Relaxed crystal structures

LaSb3O9 (Cmcm), relaxed in HSE06:
{"group": "Cmcm", "cell": {"a": 6.551, "b": 8.876, "c": 11.78}, "sites": [["La", "4c", 0, 0.2539, 0.25], ["Sb", "4a", 0, 0, 0], ["Sb", "8f", 0, 0.379, 0.5917], ["O", "4c", 0, 0.5602, 0.25], ["O", "8f", 0, 0.1649, 0.6137], ["O", "8f", 0, 0.396, 0.0738], ["O", "16h", 0.1962, 0.1108, 0.0987]]}

NdP3O9 (C2221), relaxed in HSE06:
{"group": "C222_1", "cell": {"a": 8.566, "b": 11.247, "c": 7.353}, "sites": [["Nd", "4a", 0.1257, 0, 0], ["P", "4a", 0.7491, 0, 0], ["P", "8c", 0.0087, 0.3245, 0.4533], ["O", "4b", 0, 0.372, 0.25], ["O", "8c", 0.0219, 0.1956, 0.0361], ["O", "8c", 0.139, 0.3913, 0.96], ["O", "8c", 0.153, 0.3731, 0.5352], ["O", "8c", 0.1531, 0.0179, 0.6672]]}

Ga(IO3)3 (P63), relaxed in HSE06:
{"group": "P6_3", "cell": {"a": 9.132, "c": 5.406}, "sites": [["Ga", "2b", "1/3", "2/3", 0], ["I", "6c", 0.0237, 0.3381, 0.645], ["O", "6c", 0.0505, 0.2226, 0.8865], ["O", "6c", 0.1272, 0.5485, 0.7911], ["O", "6c", 0.1898, 0.7115, 0.2236]]}
